Relaxed structures: P42/mmc PtS(101) on Fm-3m Cs2ZrCl6(110)

3 cells of PtS(101) on 1 of Cs2ZrCl6(110), with [10-1] along [1-10]; the film is strained by +3.6% and −1.1% in the plane and −2.2% along its normal. The learned potential PET-MAD placed the film on the substrate, for up to three pairs of terminations. DFT then relaxed up to 6 Å on each side of the interface, with the rest of the substrate held and the rest of the film rigid, and the same atoms of each slab alone.

The interface (30 Cl, 10 Cs, 48 Pt, 48 S and 5 Zr atoms), relaxed in r2SCAN+rVV10:
141
Lattice="7.2954 0 0 0 10.3173 0 0 0 56" pbc="T T F"
Cl 5.493 0.005 7.095
Cl 1.792 10.313 7.091
Zr 7.294 0.001 8.741
Cl -0.001 2.478 8.819
Cl 7.291 7.84 8.818
Cs 3.649 2.443 8.924
Cs 3.65 7.871 8.911
Cl 1.71 10.316 10.572
Cl 5.577 10.315 10.573
Cl 1.916 5.163 10.712
Cl 5.38 5.152 10.714
Cs 0.002 2.556 12.462
Cl 3.641 2.687 12.503
Zr 3.648 5.16 12.49
Cl 3.649 7.633 12.5
Cs 0.004 7.764 12.462
Cl 1.898 5.159 14.234
Cl 5.397 5.159 14.234
Cl 1.75 0 14.382
Cl 5.546 0 14.382
Zr 0 0 16.131
Cl 0 2.475 16.131
Cs 3.648 2.579 16.131
Cs 3.648 7.738 16.131
Cl 0 7.843 16.131
Cl 1.75 0 17.881
Cl 5.546 0 17.881
Cl 1.898 5.159 18.029
Cl 5.397 5.159 18.029
Cs 0.038 2.608 19.768
Cl 3.646 2.698 19.819
Zr 3.652 5.165 19.781
Cl 3.647 7.629 19.807
Cs 0.041 7.713 19.77
Cl 5.704 10.314 21.295
Cl 1.853 5.17 21.518
Cl 5.361 5.169 21.574
Cl 1.859 10.313 22.037
Zr 7.029 0.005 23.326
Cl 7.169 2.471 23.442
Cl 7.168 7.86 23.478
Cs 3.461 2.841 23.637
Cs 3.465 7.489 23.669
Cl 4.941 0.016 24.531
Cl 0.946 0.033 25.597
S 3.445 5.218 27.039
S 3.446 1.778 27.06
S 3.447 8.659 27.062
Pt 1.269 1.623 27.714
Pt 1.301 5.215 27.727
Pt 1.269 8.82 27.713
Pt 4.795 0.061 27.826
Pt 4.807 3.499 27.792
Pt 4.806 6.938 27.796
S 6.268 1.76 28.333
S 6.3 5.218 28.295
S 6.268 8.679 28.334
S 1.677 1.805 29.903
S 1.697 5.216 29.923
S 1.676 8.626 29.901
Pt 3.102 0.058 30.523
Pt 3.126 3.502 30.519
Pt 3.126 6.931 30.52
Pt 6.747 1.788 30.59
Pt 6.764 5.216 30.577
Pt 6.746 8.645 30.591
S 4.508 1.771 31.265
S 4.531 5.216 31.261
S 4.507 8.662 31.266
S 7.157 1.773 32.868
S 7.157 5.212 32.868
S 7.157 8.651 32.868
Pt 1.272 0.052 33.554
Pt 4.92 1.776 33.553
Pt 1.272 3.491 33.554
Pt 4.92 5.216 33.553
Pt 1.272 6.93 33.554
Pt 4.92 8.655 33.553
S 2.682 1.772 34.237
S 2.682 5.211 34.237
S 2.682 8.65 34.237
S 5.378 1.773 35.823
S 5.378 5.212 35.823
S 5.378 8.651 35.823
Pt 6.788 0.052 36.508
Pt 3.141 1.776 36.508
Pt 6.788 3.491 36.508
Pt 3.141 5.216 36.508
Pt 6.788 6.93 36.508
Pt 3.141 8.655 36.508
S 0.903 1.772 37.192
S 0.903 5.211 37.192
S 0.903 8.65 37.192
S 3.599 1.773 38.778
S 3.599 5.212 38.778
S 3.599 8.651 38.778
Pt 5.009 0.052 39.463
Pt 1.361 1.776 39.462
Pt 5.009 3.491 39.463
Pt 1.361 5.216 39.462
Pt 5.009 6.93 39.463
Pt 1.361 8.655 39.462
S 6.419 1.772 40.147
S 6.419 5.211 40.147
S 6.419 8.65 40.147
S 1.82 1.773 41.733
S 1.82 5.212 41.733
S 1.82 8.651 41.733
Pt 3.23 0.052 42.418
Pt 6.878 1.776 42.417
Pt 3.23 3.491 42.418
Pt 6.878 5.216 42.417
Pt 3.23 6.93 42.418
Pt 6.878 8.655 42.417
S 4.639 1.772 43.102
S 4.639 5.211 43.102
S 4.639 8.65 43.102
S 0.003 1.781 44.689
S 0.003 5.22 44.689
S 0.003 8.659 44.689
Pt 1.419 0.061 45.358
Pt 5.069 1.782 45.376
Pt 1.419 3.5 45.358
Pt 5.069 5.221 45.376
Pt 1.419 6.939 45.358
Pt 5.069 8.66 45.376
S 2.83 1.781 45.992
S 2.83 5.22 45.992
S 2.83 8.659 45.992
S 5.501 1.79 47.663
S 5.501 5.229 47.663
S 5.501 8.668 47.663
Pt 6.964 0.07 48.223
Pt 3.195 1.789 48.209
Pt 6.964 3.509 48.223
Pt 3.195 5.228 48.209
Pt 6.964 6.948 48.223
Pt 3.195 8.667 48.209
S 1.047 1.79 48.922
S 1.047 5.229 48.922
S 1.047 8.668 48.922

The strained slab of P42/mmc PtS(101) alone (48 Pt and 48 S atoms), relaxed in r2SCAN+rVV10:
96
Lattice="7.2954 0 0 0 10.3173 0 0 0 35.84" pbc="T T F"
S 3.449 1.783 6.993
S 3.449 5.222 6.992
S 3.449 8.66 6.993
Pt 4.807 0.063 7.732
Pt 1.319 1.787 7.69
Pt 4.807 3.502 7.731
Pt 1.319 5.221 7.69
Pt 4.807 6.941 7.731
Pt 1.319 8.656 7.69
S 6.295 1.783 8.252
S 6.295 5.222 8.252
S 6.295 8.66 8.252
S 1.704 1.781 9.88
S 1.705 5.22 9.88
S 1.704 8.659 9.88
Pt 3.142 0.061 10.463
Pt 6.771 1.78 10.525
Pt 3.142 3.5 10.463
Pt 6.771 5.219 10.525
Pt 3.142 6.94 10.463
Pt 6.771 8.658 10.525
S 4.541 1.781 11.204
S 4.541 5.22 11.204
S 4.541 8.659 11.204
S 7.174 1.775 12.81
S 7.174 5.214 12.81
S 7.174 8.653 12.81
Pt 1.289 0.054 13.496
Pt 4.936 1.779 13.495
Pt 1.289 3.493 13.496
Pt 4.936 5.218 13.495
Pt 1.289 6.932 13.496
Pt 4.936 8.657 13.495
S 2.698 1.774 14.179
S 2.698 5.214 14.179
S 2.698 8.653 14.179
S 5.395 1.775 15.765
S 5.395 5.214 15.765
S 5.395 8.653 15.765
Pt 3.157 1.779 16.449
Pt 3.157 5.218 16.449
Pt 3.157 8.657 16.449
Pt 6.805 0.054 16.451
Pt 6.805 3.493 16.451
Pt 6.805 6.932 16.451
S 0.919 1.774 17.134
S 0.919 5.214 17.134
S 0.919 8.653 17.134
S 3.615 1.775 18.72
S 3.615 5.214 18.72
S 3.615 8.653 18.72
Pt 5.026 0.054 19.405
Pt 1.378 1.779 19.404
Pt 5.026 3.493 19.405
Pt 1.378 5.218 19.404
Pt 5.026 6.932 19.405
Pt 1.378 8.657 19.404
S 6.435 1.774 20.089
S 6.435 5.214 20.089
S 6.435 8.653 20.089
S 1.836 1.775 21.675
S 1.836 5.214 21.675
S 1.836 8.653 21.675
Pt 3.246 0.054 22.36
Pt 6.894 1.779 22.359
Pt 3.246 3.493 22.36
Pt 6.894 5.218 22.359
Pt 3.246 6.932 22.36
Pt 6.894 8.657 22.359
S 4.656 1.774 23.044
S 4.656 5.214 23.044
S 4.656 8.653 23.044
S 0.02 1.783 24.631
S 0.02 5.222 24.631
S 0.02 8.661 24.631
Pt 1.435 0.063 25.3
Pt 5.086 1.784 25.318
Pt 1.435 3.502 25.3
Pt 5.086 5.223 25.318
Pt 1.435 6.941 25.3
Pt 5.086 8.662 25.318
S 2.846 1.783 25.934
S 2.846 5.222 25.934
S 2.846 8.661 25.934
S 5.517 1.792 27.605
S 5.517 5.232 27.605
S 5.517 8.671 27.605
Pt 6.98 0.072 28.165
Pt 3.211 1.791 28.151
Pt 6.98 3.511 28.165
Pt 3.211 5.23 28.151
Pt 6.98 6.95 28.165
Pt 3.211 8.669 28.151
S 1.063 1.792 28.864
S 1.063 5.231 28.864
S 1.063 8.671 28.864
